Relaxed crystal structures

Zr2TiSnO8 (P2), relaxed in HSE06:
{"group": "P2", "cell": {"a": 4.803, "b": 5.685, "c": 5.139, "beta": 90.71}, "sites": [["Zr", "1a", 0, 0, 0], ["Zr", "1d", 0.5, 0.1404, 0.5], ["Ti", "1b", 0, 0.649, 0.5], ["Sn", "1c", 0.5, 0.5073, 0], ["O", "2e", 0.2186, 0.9309, 0.6684], ["O", "2e", 0.2282, 0.7193, 0.1874], ["O", "2e", 0.2564, 0.4509, 0.6649], ["O", "2e", 0.2828, 0.2265, 0.1667]]}

Pb2ZrTiO6 (I4mm), relaxed in HSE06:
{"group": "I4mm", "cell": {"a": 5.654, "c": 8.51}, "sites": [["Pb", "4b", 0, 0.5, 0.25], ["Ti", "2a", 0, 0, 0.031], ["Zr", "2a", 0, 0, 0.5273], ["O", "8c", 0.243, 0.243, 0.0712], ["O", "2a", 0, 0, 0.822], ["O", "2a", 0, 0, 0.3026]]}

Ba2TiO3(TeO3) (R3m), relaxed in HSE06:
{"group": "R3m", "cell": {"a": 5.902, "c": 15.18}, "sites": [["Ba", "3a", 0, 0, 0.23], ["Ba", "3a", 0, 0, 0.7405], ["Te", "3a", 0, 0, -0.0118], ["Ti", "3a", 0, 0, 0.4849], ["O", "9b", 0.1626, 0.8374, 0.0533], ["O", "9b", 0.8217, 0.1783, 0.8731]]}

Pb2HfTiO6 (I4mm), relaxed in HSE06:
{"group": "I4mm", "cell": {"a": 5.661, "c": 8.35}, "sites": [["Pb", "4b", 0, 0.5, 0.25], ["Ti", "2a", 0, 0, 0.0293], ["Hf", "2a", 0, 0, 0.5272], ["O", "8c", 0.2435, 0.2435, 0.0646], ["O", "2a", 0, 0, 0.8136], ["O", "2a", 0, 0, 0.2959]]}

Pb2TiSnO6 (I4mm), relaxed in HSE06:
{"group": "I4mm", "cell": {"a": 5.648, "c": 8.108}, "sites": [["Pb", "4b", 0, 0.5, 0.25], ["Ti", "2a", 0, 0, 0.0257], ["Sn", "2a", 0, 0, 0.5268], ["O", "8c", 0.2448, 0.2448, 0.0516], ["O", "2a", 0, 0, 0.797], ["O", "2a", 0, 0, 0.2822]]}

Pb2ZrTiO6 (R3m), relaxed in HSE06:
{"group": "R3m", "cell": {"a": 5.72, "c": 14.216}, "sites": [["Pb", "3a", 0, 0, 0.283], ["Pb", "3a", 0, 0, 0.7805], ["Zr", "3a", 0, 0, 0.0121], ["Ti", "3a", 0, 0, 0.5122], ["O", "9b", 0.1766, 0.8234, 0.0811], ["O", "9b", 0.8331, 0.1669, 0.9093]]}

Pb2ZrTiO6 (P4mm), relaxed in HSE06:
{"group": "P4mm", "cell": {"a": 3.973, "c": 8.717}, "sites": [["Pb", "1a", 0, 0, 0], ["Pb", "1a", 0, 0, 0.471], ["Ti", "1b", 0.5, 0.5, 0.267], ["Zr", "1b", 0.5, 0.5, 0.7599], ["O", "1b", 0.5, 0.5, 0.0682], ["O", "1b", 0.5, 0.5, 0.5383], ["O", "2c", 0.5, 0, 0.3024], ["O", "2c", 0.5, 0, 0.8225]]}

Pb2ZrTiO6 (R3), relaxed in HSE06:
{"group": "R3", "cell": {"a": 5.33, "c": 23.22}, "sites": [["Pb", "3a", 0, 0, 0.11], ["Pb", "3a", 0, 0, 0.9186], ["Ti", "3a", 0, 0, 0.3477], ["Zr", "3a", 0, 0, 0.6809], ["O", "9b", 0.3533, 0.9829, 0.061], ["O", "9b", 0.6297, 0.9828, 0.9676]]}
